Relaxed surfaces of PdH6C4O4 (P21/m)

Miller indices refer to the conventional cell with roughly a = 7.4 Å, b = 5.8 Å, c = 8.0 Å, beta = 93.5°. A slab's termination, or an adsorbate's site, needn't be the most stable one. Unless it was free, the lattice is the bulk crystal's, which may come from another functional.

A (001) slab (16 C, 24 H, 16 O and 4 Pd atoms), relaxed in r2SCAN+rVV10:
60
Lattice="5.7752 0 0 0 7.353 0 0 0 30.1791" pbc="T T F"
H 0.546 1.314 6.986
H 2.342 1.314 6.986
C 1.444 1.581 7.539
H 1.444 2.663 7.695
H 4.331 3.728 8.474
C 1.444 0.92 8.891
O 0.31 0.693 9.4
O 2.577 0.693 9.4
C 4.331 3.603 9.56
H 3.444 3.046 9.847
H 5.219 3.046 9.847
C 4.331 4.964 10.192
O 3.198 5.477 10.425
O 5.465 5.477 10.425
Pd 0 7.289 11.24
Pd 2.888 7.289 11.24
O 0.311 1.753 12.047
O 2.577 1.753 12.047
C 1.444 2.277 12.26
H 0.557 4.206 12.521
H 2.331 4.206 12.521
C 1.444 3.663 12.833
O 3.199 6.5 13.066
O 5.464 6.5 13.066
C 4.331 6.214 13.552
H 1.444 3.597 13.924
H 4.331 4.348 14.497
H 0.551 0.799 14.779
H 2.337 0.799 14.779
C 4.331 5.397 14.81
C 1.444 0.99 15.369
H 3.439 5.588 15.401
H 5.224 5.588 15.401
H 1.444 2.039 15.682
H 4.331 2.789 16.256
C 1.444 0.173 16.627
O 0.311 7.239 17.113
O 2.576 7.239 17.113
C 4.331 2.724 17.346
H 3.444 2.18 17.658
H 5.218 2.18 17.658
C 4.331 4.109 17.919
O 3.198 4.633 18.132
O 5.465 4.633 18.132
Pd 0 6.45 18.939
Pd 2.887 6.45 18.939
O 0.311 0.909 19.754
O 2.577 0.909 19.754
C 1.444 1.422 19.987
H 0.556 3.341 20.332
H 2.331 3.341 20.332
C 1.444 2.783 20.619
O 3.198 5.693 20.78
O 5.465 5.693 20.78
C 4.331 5.466 21.288
H 1.444 2.658 21.705
H 4.331 3.724 22.484
C 4.331 4.806 22.64
H 3.434 5.072 23.193
H 5.229 5.072 23.193

A (001) slab with CO added as an adsorbate (33 C, 48 H, 33 O and 8 Pd atoms), relaxed in r2SCAN+rVV10 with the first 60 atoms held:
122
Lattice="5.7752 7.353 0 -5.7752 7.353 0 0 0 30.1791" pbc="T T F"
H 0.546 1.314 5.736
H -3.434 8.667 5.736
H 0.546 8.667 5.736
H 2.342 8.667 5.736
C -4.331 8.934 6.289
C 1.444 8.934 6.289
H 1.444 2.663 6.445
H 1.444 10.016 6.445
H -1.444 3.728 7.224
H -1.444 11.081 7.224
C -4.331 8.273 7.641
C 1.444 8.273 7.641
O 0.31 0.693 8.15
O -3.198 8.046 8.15
O 0.31 8.046 8.15
O 2.577 8.046 8.15
C -1.444 3.603 8.31
C -1.444 10.956 8.31
H -2.331 3.046 8.597
H -0.556 3.046 8.597
H -2.331 10.399 8.597
H -0.556 10.399 8.597
C -1.444 4.964 8.942
C -1.444 12.317 8.942
O -2.577 5.477 9.175
O -0.311 5.477 9.175
O 3.198 5.477 9.175
O -0.311 12.83 9.175
Pd -2.887 7.289 9.99
Pd 0 7.289 9.99
Pd 2.888 7.289 9.99
Pd 0 14.642 9.99
O 0.311 1.753 10.797
O -3.198 9.106 10.797
O 0.311 9.106 10.797
O 2.577 9.106 10.797
C 1.444 2.277 11.01
C 1.444 9.63 11.01
H 0.557 4.206 11.271
H 2.331 4.206 11.271
H 0.557 11.559 11.271
H 2.331 11.559 11.271
C 1.444 3.663 11.583
C 1.444 11.016 11.583
O -2.576 6.5 11.816
O -0.311 6.5 11.816
O 3.199 6.5 11.816
O -0.311 13.853 11.816
C -1.444 6.214 12.302
C 4.331 6.214 12.302
H 1.444 3.597 12.674
H 1.444 10.95 12.674
H -1.444 4.348 13.247
H -1.444 11.701 13.247
H 0.551 0.799 13.529
H -3.439 8.152 13.529
H 0.551 8.152 13.529
H 2.337 8.152 13.529
C -1.444 5.397 13.56
C -1.444 12.75 13.56
H 3.438 5.589 14.15
C -4.332 8.384 14.103
C 1.444 8.384 14.103
H -0.55 12.943 14.149
H -2.337 5.589 14.15
H -0.55 5.59 14.15
H 1.441 2.1 14.334
H 1.448 9.453 14.335
C -4.333 7.654 15.414
C 1.445 7.654 15.414
H -0.566 10.072 15.509
H -2.357 10.056 15.56
H 3.458 10.094 15.625
H -0.527 2.709 15.699
O -5.467 7.418 15.923
O -3.2 7.38 15.903
O 0.311 7.366 15.895
O 2.577 7.431 15.932
C -1.447 10.248 16.122
C -1.443 2.914 16.248
C -1.444 11.643 16.669
C -1.441 4.314 16.781
O 3.199 4.815 16.885
O -0.31 12.163 16.886
O -2.573 4.841 16.989
O -0.309 4.835 16.999
H -1.416 9.551 16.964
H -1.492 2.22 17.091
Pd 2.889 6.611 17.742
Pd -0.004 13.961 17.737
Pd -2.892 6.673 17.758
Pd 0.003 6.672 17.755
H 1.302 11.069 18.431
H 1.735 3.709 18.516
O -3.24 8.511 18.503
O 0.343 8.514 18.487
O 0.274 1.056 18.588
O 2.603 8.407 18.604
C -4.386 8.985 18.754
C 1.487 8.988 18.751
C 1.353 3.034 19.284
C 1.519 10.396 19.263
H 0.341 3.33 19.542
O 3.198 5.797 19.555
O -2.578 6.008 19.632
O -0.31 6.019 19.633
O -0.31 13.157 19.555
H 2.497 10.646 19.663
H 0.742 10.544 20.01
H 2.011 3.121 20.149
C 4.333 5.563 20.058
C -1.443 5.859 20.167
O -1.428 2.16 21.227
H -1.551 11.165 21.242
C 4.336 8.389 21.313
C -1.444 12.241 21.402
C -1.441 5.468 21.62
H -2.339 4.906 21.863
H -0.547 4.897 21.857
H -0.507 12.428 21.92
H 3.484 5.233 21.991
H -1.434 6.385 22.213

A (001) slab (32 C, 48 H, 32 O and 8 Pd atoms), relaxed in r2SCAN+rVV10 with the first 60 atoms held:
120
Lattice="5.7752 7.353 0 -5.7752 7.353 0 0 0 30.1791" pbc="T T F"
H 0.546 1.314 5.736
H -3.434 8.667 5.736
H 0.546 8.667 5.736
H 2.342 8.667 5.736
C -4.331 8.934 6.289
C 1.444 8.934 6.289
H 1.444 2.663 6.445
H 1.444 10.016 6.445
H -1.444 3.728 7.224
H -1.444 11.081 7.224
C -4.331 8.273 7.641
C 1.444 8.273 7.641
O 0.31 0.693 8.15
O -3.198 8.046 8.15
O 0.31 8.046 8.15
O 2.577 8.046 8.15
C -1.444 3.603 8.31
C -1.444 10.956 8.31
H -2.331 3.046 8.597
H -0.556 3.046 8.597
H -2.331 10.399 8.597
H -0.556 10.399 8.597
C -1.444 4.964 8.942
C -1.444 12.317 8.942
O -2.577 5.477 9.175
O -0.311 5.477 9.175
O 3.198 5.477 9.175
O -0.311 12.83 9.175
Pd -2.887 7.289 9.99
Pd 0 7.289 9.99
Pd 2.888 7.289 9.99
Pd 0 14.642 9.99
O 0.311 1.753 10.797
O -3.198 9.106 10.797
O 0.311 9.106 10.797
O 2.577 9.106 10.797
C 1.444 2.277 11.01
C 1.444 9.63 11.01
H 0.557 4.206 11.271
H 2.331 4.206 11.271
H 0.557 11.559 11.271
H 2.331 11.559 11.271
C 1.444 3.663 11.583
C 1.444 11.016 11.583
O -2.576 6.5 11.816
O -0.311 6.5 11.816
O 3.199 6.5 11.816
O -0.311 13.853 11.816
C -1.444 6.214 12.302
C 4.331 6.214 12.302
H 1.444 3.597 12.674
H 1.444 10.95 12.674
H -1.444 4.348 13.247
H -1.444 11.701 13.247
H 0.551 0.799 13.529
H -3.439 8.152 13.529
H 0.551 8.152 13.529
H 2.337 8.152 13.529
C -1.444 5.397 13.56
C -1.444 12.75 13.56
C -4.332 8.374 14.107
C 1.444 8.374 14.107
H -0.55 12.942 14.15
H -2.337 5.589 14.15
H -0.55 5.589 14.15
H 3.438 5.589 14.15
H 1.444 2.086 14.356
H 1.444 9.439 14.355
C -4.332 7.623 15.406
C 1.446 7.624 15.406
H -2.312 10.033 15.517
H -0.537 2.676 15.622
H -0.523 10.004 15.588
H 3.448 10.054 15.571
O -5.465 7.352 15.897
O -3.198 7.368 15.905
O 0.313 7.359 15.903
O 2.581 7.362 15.9
C -1.437 10.202 16.14
C -1.446 2.874 16.184
C -1.443 4.271 16.726
C -1.438 11.596 16.687
O -2.575 4.797 16.937
O -0.31 4.791 16.945
O 3.203 4.768 16.895
O -0.305 12.116 16.913
H -1.481 2.177 17.025
H -1.483 9.504 16.978
Pd -2.889 6.614 17.742
Pd 0.004 6.611 17.743
Pd 2.891 6.575 17.724
Pd 0.001 13.931 17.727
H 1.534 3.672 18.432
H 1.453 11.021 18.438
O 0.292 1.042 18.533
O -3.218 8.434 18.536
O 0.331 8.432 18.532
O 2.596 8.385 18.546
C -4.36 8.938 18.746
C 1.473 8.931 18.753
C 1.391 2.988 19.271
C 1.501 10.332 19.284
O 3.199 5.812 19.561
O -2.58 5.895 19.597
O -0.312 5.895 19.599
O -0.309 13.182 19.57
H 0.431 3.21 19.73
H 2.428 10.52 19.82
H 0.636 10.523 19.914
H 2.208 3.15 19.969
C 4.332 5.605 20.078
C -1.446 5.713 20.123
H -1.44 11.252 21.333
C -1.445 12.339 21.45
C -1.442 5.237 21.551
H -0.66 4.495 21.695
H -2.415 4.837 21.824
H 3.431 5.267 21.991
H -0.55 12.627 21.996
H -1.214 6.09 22.193

A (100) slab (16 C, 24 H, 16 O and 4 Pd atoms), relaxed in r2SCAN+rVV10:
60
Lattice="5.7752 0 0 0 7.7049 0 0 0 30.3451" pbc="T T F"
H 3.434 0.828 7.146
H 5.229 0.828 7.146
C 4.331 1.195 7.637
H 4.331 2.284 7.58
H 4.331 4.137 8.974
C 4.331 0.79 9.087
O 3.197 0.647 9.625
O 5.465 0.647 9.625
C 4.331 3.971 10.054
H 3.438 3.414 10.323
H 5.225 3.414 10.323
C 4.331 5.329 10.694
O 3.197 5.844 10.915
O 5.465 5.844 10.915
Pd 0.001 0.03 11.518
Pd 2.887 0.03 11.518
O 0.311 1.922 12.126
O 2.576 1.922 12.126
C 1.444 2.435 12.361
H 0.55 4.338 12.794
H 2.337 4.338 12.794
C 1.444 3.771 13.045
O 0.31 7.119 13.408
O 2.577 7.119 13.408
C 1.444 6.971 13.954
H 1.444 3.567 14.121
H 3.445 1.678 14.445
H 5.218 1.678 14.445
C 4.331 2.055 14.946
H 4.331 3.145 14.873
C 1.444 6.572 15.399
H 1.444 5.482 15.472
H 0.557 6.949 15.9
H 2.33 6.949 15.9
H 4.331 5.06 16.225
C 4.331 1.657 16.391
O 3.198 1.508 16.937
O 5.465 1.508 16.937
C 4.331 4.857 17.301
H 3.438 4.29 17.551
H 5.225 4.29 17.551
C 4.331 6.192 17.984
O 3.199 6.705 18.219
O 5.464 6.705 18.219
Pd 2.889 0.892 18.827
Pd 5.774 0.892 18.827
O 0.31 2.783 19.431
O 2.578 2.783 19.431
C 1.444 3.298 19.651
H 0.551 5.213 20.022
H 2.337 5.213 20.022
C 1.444 4.656 20.291
O 0.31 0.276 20.721
O 2.578 0.276 20.721
C 1.444 0.133 21.258
H 1.444 4.49 21.371
C 1.444 7.432 22.708
H 1.444 6.343 22.765
H 0.546 0.094 23.199
H 2.341 0.094 23.199

A (102) slab (32 C, 48 H, 32 O and 8 Pd atoms), relaxed in r2SCAN+rVV10:
120
Lattice="5.7752 0 0 0 17.4373 0 0 0 32.0295" pbc="T T F"
H 4.331 15.727 6.952
H 3.434 14.45 7.779
H 5.229 14.45 7.779
C 4.331 15.062 7.818
H 0.546 3.223 7.984
H 2.342 3.223 7.984
C 1.444 3.197 8.596
C 4.331 15.913 9.059
H 1.444 4.076 9.245
C 1.444 1.976 9.477
O 3.197 16.235 9.512
O 5.466 16.235 9.512
O 0.311 1.536 9.818
O 2.577 1.536 9.818
H 4.331 4.622 10.328
Pd 0.001 0.005 11.091
Pd 2.887 0.005 11.091
H 0.546 9.78 11.237
H 2.342 9.78 11.237
H 3.444 3.409 11.265
H 5.219 3.409 11.265
C 4.331 4.035 11.251
C 1.444 9.757 11.85
O 3.198 15.898 12.339
O 5.465 15.898 12.339
C 4.331 4.982 12.414
H 1.444 10.641 12.493
O 0.31 1.241 12.648
O 2.577 1.241 12.648
C 1.444 8.543 12.739
C 4.331 15.435 12.656
O 3.198 5.341 12.848
O 5.465 5.341 12.848
H 4.331 13.338 12.752
C 1.444 1.615 13.073
O 0.31 8.105 13.083
O 2.577 8.105 13.083
C 4.331 14.168 13.463
H 4.331 11.134 13.619
H 3.439 14.099 14.081
H 5.224 14.099 14.081
C 1.444 2.6 14.204
H 0.557 3.226 14.166
H 2.331 3.226 14.166
Pd 0 6.598 14.384
Pd 2.888 6.598 14.384
H 3.444 9.966 14.608
H 5.219 9.966 14.608
C 4.331 10.592 14.567
H 0.551 16.574 14.645
H 2.336 16.574 14.645
H 1.444 2.055 15.151
C 1.444 16.494 15.261
O 3.199 5.077 15.666
O 5.464 5.077 15.666
C 4.331 11.586 15.691
O 0.311 7.864 15.918
O 2.577 7.864 15.918
H 4.331 2.517 16.039
C 4.331 4.61 15.981
C 1.444 15.216 16.049
H 1.444 17.31 15.99
O 3.198 11.963 16.112
O 5.465 11.963 16.112
C 1.444 8.241 16.338
O 0.311 14.749 16.364
O 2.576 14.749 16.364
C 4.331 3.333 16.769
H 4.331 0.334 16.878
H 3.439 3.253 17.385
H 5.224 3.253 17.385
H 0.556 9.86 17.421
H 2.331 9.86 17.421
C 1.444 9.235 17.462
Pd 0 13.228 17.645
Pd 2.887 13.228 17.645
C 4.331 17.227 17.826
H 0.552 5.727 17.949
H 2.336 5.727 17.949
H 3.444 16.601 17.864
H 5.219 16.601 17.864
H 1.444 8.693 18.41
C 1.444 5.658 18.566
O 3.198 11.722 18.946
O 5.465 11.722 18.946
C 4.331 0.775 18.957
O 0.31 14.486 19.182
O 2.577 14.486 19.182
H 1.444 6.488 19.277
C 4.331 11.284 19.29
O 3.198 1.148 19.381
O 5.465 1.148 19.381
C 1.444 4.392 19.374
H 4.331 9.185 19.536
C 1.444 14.845 19.615
O 0.31 3.929 19.691
O 2.577 3.929 19.691
C 4.331 10.069 20.179
H 3.434 10.047 20.792
H 5.229 10.047 20.792
C 1.444 15.791 20.779
H 0.556 16.418 20.765
H 2.331 16.418 20.765
Pd 2.888 2.384 20.939
Pd 5.774 2.384 20.939
H 1.444 15.205 21.701
O 3.198 0.853 22.211
O 5.465 0.853 22.211
O 0.31 3.592 22.518
O 2.578 3.592 22.518
C 4.331 0.413 22.553
H 4.331 15.751 22.784
C 1.444 3.913 22.97
C 4.331 16.63 23.433
H 3.434 16.604 24.046
H 5.229 16.604 24.046
C 1.444 4.764 24.212
H 0.546 5.376 24.25
H 2.341 5.376 24.25
H 1.444 4.099 25.078

A (101) slab (24 C, 36 H, 24 O and 6 Pd atoms), relaxed in r2SCAN+rVV10:
90
Lattice="5.7752 0 0 0 11.298 0 0 0 33.1659" pbc="T T F"
H 4.331 10.947 7.074
H 3.434 9.483 7.486
H 5.229 9.483 7.486
C 4.331 10.055 7.704
C 4.331 10.5 9.142
H 0.546 4.077 9.558
H 2.342 4.077 9.558
O 3.197 10.673 9.67
O 5.466 10.673 9.67
C 1.444 3.861 10.132
C 1.444 2.427 10.589
O 0.311 1.902 10.777
O 2.577 1.902 10.777
H 1.444 4.494 11.023
Pd 0.001 0.061 11.535
Pd 2.887 0.061 11.535
H 4.331 6.943 11.931
H 4.331 4.58 12.119
O 3.198 9.514 12.273
O 5.465 9.514 12.273
C 4.331 8.979 12.442
H 3.444 3.18 12.735
H 5.219 3.18 12.735
C 4.331 3.791 12.874
C 4.331 7.534 12.851
O 0.311 0.779 13.39
O 2.577 0.779 13.39
H 3.439 7.29 13.422
H 5.224 7.29 13.422
C 1.444 1.013 13.904
C 4.331 4.42 14.234
O 3.198 4.659 14.745
O 5.465 4.659 14.745
H 0.551 9.488 14.686
H 2.336 9.488 14.686
C 1.444 1.631 15.271
C 1.444 9.234 15.253
H 0.557 2.242 15.414
H 2.331 2.242 15.414
C 1.444 7.784 15.639
O 0.311 7.246 15.807
O 2.576 7.246 15.807
H 1.444 0.839 16.023
H 1.444 9.806 16.186
Pd 0 5.415 16.583
Pd 2.888 5.415 16.583
H 4.331 1.023 16.98
H 4.331 9.99 17.143
O 3.199 3.583 17.359
O 5.464 3.583 17.359
C 4.331 3.045 17.526
H 3.444 8.587 17.752
H 5.218 8.587 17.752
C 4.331 1.595 17.913
C 4.331 9.198 17.895
O 0.31 6.17 18.421
O 2.577 6.17 18.421
H 3.439 1.341 18.48
H 5.224 1.341 18.48
C 1.444 6.409 18.931
C 4.331 9.816 19.261
H 0.552 3.539 19.744
H 2.336 3.539 19.744
O 3.198 10.051 19.776
O 5.465 10.051 19.776
C 1.444 3.295 20.315
C 1.444 7.038 20.292
H 0.557 7.649 20.431
H 2.331 7.649 20.431
C 1.444 1.85 20.723
O 0.31 1.315 20.893
O 2.577 1.315 20.893
H 1.444 6.249 21.047
H 1.444 3.886 21.235
Pd 2.888 10.768 21.631
Pd 5.775 10.768 21.631
H 4.331 6.335 22.143
O 3.198 8.927 22.389
O 5.465 8.927 22.389
C 4.331 8.402 22.577
C 4.331 6.968 23.034
O 0.31 0.156 23.496
O 2.578 0.156 23.496
H 3.434 6.752 23.608
H 5.229 6.752 23.608
C 1.444 0.329 24.024
C 1.444 0.774 25.462
H 0.546 1.346 25.68
H 2.341 1.346 25.68
H 1.444 11.18 26.092
